Relaxed structures: Pna21 MgSiN2(010) on P63mc GaN(11-20)

1 cell of MgSiN2(010) on 1 of GaN(11-20), with [001] along [0001]; the film is strained by +4.8% and +4.2% in the plane and −3.0% along its normal. The learned potential PET-MAD placed the film on the substrate, for up to three pairs of terminations. DFT then relaxed up to 6 Å on each side of the interface, with the rest of the substrate held and the rest of the film rigid, and the same atoms of each slab alone.

The interface (24 Ga, 12 Mg, 48 N and 12 Si atoms), relaxed in r2SCAN+rVV10:
96
Lattice="5.1828 0 0 0 5.512 0 0 0 50.4" pbc="T T F"
N 3.25 0.934 7.041
N 0.658 4.575 7.042
Ga 5.057 0.725 7.27
Ga 2.465 4.783 7.268
N 0.642 1.835 8.628
Ga 2.592 1.857 8.59
N 3.233 3.675 8.628
Ga 5.181 3.653 8.589
N 3.223 0.927 10.218
Ga 5.177 0.911 10.245
N 0.632 4.583 10.217
Ga 2.586 4.6 10.245
N 0.639 1.837 11.812
Ga 2.591 1.837 11.812
Ga 0 3.675 11.812
N 3.23 3.675 11.812
Ga 0 0.919 13.404
N 3.23 0.919 13.404
N 0.639 4.593 13.404
Ga 2.591 4.593 13.404
N 0.639 1.837 14.995
Ga 2.591 1.837 14.995
Ga 0 3.675 14.995
N 3.23 3.675 14.995
Ga 0 0.919 16.586
N 3.23 0.919 16.586
N 0.639 4.593 16.586
Ga 2.591 4.593 16.586
N 0.639 1.837 18.177
Ga 2.591 1.837 18.177
Ga 0 3.675 18.177
N 3.23 3.675 18.177
N 3.23 0.919 19.768
Ga 5.182 0.919 19.769
N 0.639 4.598 19.757
Ga 2.588 4.597 19.755
N 3.229 3.672 21.324
Ga 5.176 3.675 21.338
N 0.639 1.838 21.369
Ga 2.594 1.841 21.357
Ga 0 0.911 22.948
N 0.642 4.593 22.911
Ga 2.591 4.584 22.919
N 3.228 0.913 22.953
Ga 2.629 1.876 24.526
N 3.235 3.665 24.453
Ga 5.157 3.721 24.512
N 0.624 1.812 24.608
N 0.526 4.794 26.02
Si 0.073 0.938 26.068
Mg 2.629 4.629 26.124
N 3.451 1.119 26.184
N 0.866 1.702 27.426
Si 2.624 1.773 27.617
Mg 0.067 3.62 27.636
N 3.103 3.464 27.839
N 3.103 0.716 28.967
Mg 0.099 0.867 29.193
Si 2.633 4.51 29.189
N 0.877 4.431 29.376
N 3.467 3.866 30.581
Mg 2.689 1.906 30.72
Si 0.045 3.768 30.757
N 0.509 2.046 30.933
N 0.509 4.801 32.127
Si 0.044 1.009 32.309
Mg 2.688 4.663 32.331
N 3.466 1.109 32.487
N 0.874 1.666 33.701
Si 2.636 1.766 33.878
Mg 0.094 3.623 33.855
N 3.102 3.485 34.058
N 3.101 0.729 35.254
Si 2.635 4.521 35.434
Mg 0.093 0.868 35.458
N 0.873 4.422 35.61
N 3.463 3.864 36.825
Mg 2.686 1.907 36.98
Si 0.041 3.766 37.002
N 0.509 2.046 37.184
N 0.509 4.801 38.378
Si 0.044 1.009 38.561
Mg 2.688 4.663 38.583
N 3.468 1.102 38.738
N 0.876 1.652 39.955
Si 2.635 1.756 40.129
Mg 0.114 3.616 40.056
N 3.092 3.487 40.285
N 3.108 0.726 41.514
Si 2.672 4.523 41.685
Mg 0.088 0.822 41.779
N 0.906 4.447 41.875
Si 5.176 3.449 42.92
N 3.534 3.8 43.002
Mg 2.601 1.952 43.202
N 0.59 1.999 43.375

The strained slab of Pna21 MgSiN2(010) alone (12 Mg, 24 N and 12 Si atoms), relaxed in r2SCAN+rVV10:
48
Lattice="5.1828 0 0 0 5.512 0 0 0 30.72" pbc="T T F"
N 0.59 4.76 6.645
Mg 2.603 4.704 6.807
N 3.526 1.044 7.01
Si 5.168 0.697 7.099
N 0.901 1.704 8.134
Mg 0.082 3.588 8.235
Si 2.666 1.773 8.326
N 3.109 3.487 8.499
N 3.085 0.736 9.726
Si 2.631 4.519 9.882
Mg 0.106 0.867 9.952
N 0.868 4.415 10.055
N 3.462 3.862 11.274
Mg 2.678 1.915 11.44
Si 0.041 3.769 11.447
N 0.505 2.049 11.637
N 0.505 4.803 12.831
Si 0.04 1.012 13.014
Mg 2.683 4.665 13.036
N 3.462 1.112 13.192
N 0.87 1.668 14.406
Si 2.632 1.768 14.582
Mg 0.09 3.626 14.56
N 3.098 3.488 14.763
N 3.097 0.731 15.958
Si 2.631 4.524 16.139
Mg 0.089 0.87 16.162
N 0.869 4.425 16.315
N 3.459 3.866 17.53
Mg 2.682 1.909 17.685
Si 0.037 3.768 17.707
N 0.505 2.049 17.889
N 0.505 4.803 19.083
Si 0.04 1.012 19.265
Mg 2.683 4.665 19.288
N 3.464 1.104 19.443
N 0.872 1.655 20.66
Si 2.631 1.758 20.834
Mg 0.11 3.618 20.76
N 3.088 3.489 20.99
N 3.104 0.728 22.219
Si 2.668 4.525 22.39
Mg 0.084 0.825 22.484
N 0.902 4.449 22.58
Si 5.171 3.451 23.625
N 3.53 3.802 23.706
Mg 2.597 1.954 23.907
N 0.586 2.001 24.08

The interface (24 Ga, 12 Mg, 48 N and 12 Si atoms), relaxed in r2SCAN+rVV10:
96
Lattice="5.1828 0 0 0 5.512 0 0 0 50.4" pbc="T T F"
N 3.25 0.934 7.038
N 0.658 4.575 7.038
Ga 5.057 0.725 7.266
Ga 2.465 4.783 7.264
N 0.642 1.835 8.625
Ga 2.592 1.857 8.586
N 3.233 3.675 8.624
Ga 5.181 3.653 8.586
N 3.223 0.927 10.214
Ga 5.177 0.911 10.242
N 0.632 4.583 10.214
Ga 2.586 4.6 10.242
N 0.639 1.837 11.809
Ga 2.591 1.837 11.809
Ga 0 3.675 11.809
N 3.23 3.675 11.809
Ga 0 0.919 13.4
N 3.23 0.919 13.4
N 0.639 4.593 13.4
Ga 2.591 4.593 13.4
N 0.639 1.837 14.991
Ga 2.591 1.837 14.991
Ga 0 3.675 14.991
N 3.23 3.675 14.991
Ga 0 0.919 16.582
N 3.23 0.919 16.582
N 0.639 4.593 16.582
Ga 2.591 4.593 16.582
N 0.639 1.837 18.174
Ga 2.591 1.837 18.174
Ga 0 3.675 18.174
N 3.23 3.675 18.174
N 3.23 0.92 19.767
Ga 5.181 0.917 19.752
N 0.64 4.597 19.751
Ga 2.59 4.596 19.764
N 0.639 1.845 21.319
Ga 0.003 3.677 21.335
Ga 2.586 1.845 21.352
N 3.232 3.681 21.367
Ga 0.012 0.935 22.918
N 0.637 4.61 22.901
Ga 2.584 4.612 22.941
N 3.238 0.935 22.953
Ga 2.561 1.822 24.535
N 0.645 1.868 24.45
Ga 0.045 3.671 24.5
N 3.23 3.736 24.606
N 0.843 4.5 26.015
Mg 0.071 0.85 26.103
Si 2.551 4.505 26.068
N 3.098 0.754 26.19
N 3.124 3.493 27.417
Si 2.637 1.784 27.61
Mg 0.082 3.627 27.668
N 0.894 1.689 27.828
N 3.48 1.102 28.98
Si 0.059 1.011 29.196
Mg 2.681 4.664 29.162
N 0.514 4.805 29.389
N 0.502 2.045 30.575
Mg 2.689 1.904 30.76
Si 0.044 3.766 30.753
N 3.465 3.863 30.925
N 0.873 4.419 32.139
Mg 0.093 0.865 32.293
Si 2.635 4.519 32.316
N 3.101 0.727 32.496
N 3.1 3.482 33.692
Si 2.634 1.762 33.873
Mg 0.092 3.621 33.896
N 0.872 1.664 34.048
N 3.462 1.105 35.264
Si 0.04 1.007 35.44
Mg 2.685 4.66 35.418
N 0.508 4.8 35.622
N 0.508 2.042 36.816
Mg 2.687 1.904 37.021
Si 0.043 3.762 36.999
N 3.465 3.863 37.176
N 0.873 4.419 38.391
Mg 0.093 0.865 38.545
Si 2.635 4.519 38.567
N 3.099 0.728 38.749
N 3.089 3.49 39.948
Si 2.63 1.762 40.124
Mg 0.097 3.608 40.111
N 0.865 1.643 40.284
N 3.455 1.113 41.532
Si 0.032 1.028 41.712
Mg 2.643 4.696 41.727
N 0.53 4.832 41.915
Si 4.992 3.64 42.946
N 0.562 2.117 42.977
Mg 2.59 2.062 43.21
N 3.435 3.844 43.38

The strained slab of Pna21 MgSiN2(010) alone (12 Mg, 24 N and 12 Si atoms), relaxed in r2SCAN+rVV10:
48
Lattice="5.1828 0 0 0 5.512 0 0 0 30.72" pbc="T T F"
N 0.842 4.452 6.626
Mg 0 0.723 6.805
N 3.154 0.658 7.042
Si 2.397 4.649 7.07
N 3.121 3.453 8.097
Si 2.622 1.747 8.306
Mg 0.05 3.595 8.275
N 0.86 1.665 8.484
N 3.451 1.134 9.736
Si 0.034 1.014 9.889
Mg 2.687 4.678 9.903
N 0.496 4.798 10.065
N 0.509 2.046 11.265
Si 0.044 3.766 11.443
Mg 2.674 1.917 11.481
N 3.464 3.864 11.627
N 0.873 4.42 12.841
Mg 0.093 0.866 12.995
Si 2.634 4.52 13.017
N 3.1 0.728 13.198
N 3.099 3.483 14.393
Si 2.634 1.764 14.574
Mg 0.091 3.623 14.597
N 0.871 1.665 14.75
N 3.461 1.107 15.965
Si 0.04 1.008 16.142
Mg 2.684 4.661 16.12
N 0.507 4.801 16.324
N 0.507 2.043 17.518
Mg 2.686 1.905 17.723
Si 0.042 3.764 17.701
N 3.464 3.864 17.878
N 0.873 4.42 19.092
Mg 0.093 0.866 19.246
Si 2.634 4.52 19.269
N 3.099 0.729 19.451
N 3.088 3.491 20.649
Si 2.629 1.763 20.826
Mg 0.096 3.61 20.812
N 0.864 1.644 20.986
N 3.454 1.114 22.234
Si 0.031 1.03 22.414
Mg 2.642 4.697 22.428
N 0.529 4.833 22.617
Si 4.991 3.641 23.648
N 0.561 2.118 23.679
Mg 2.59 2.064 23.911
N 3.435 3.845 24.081
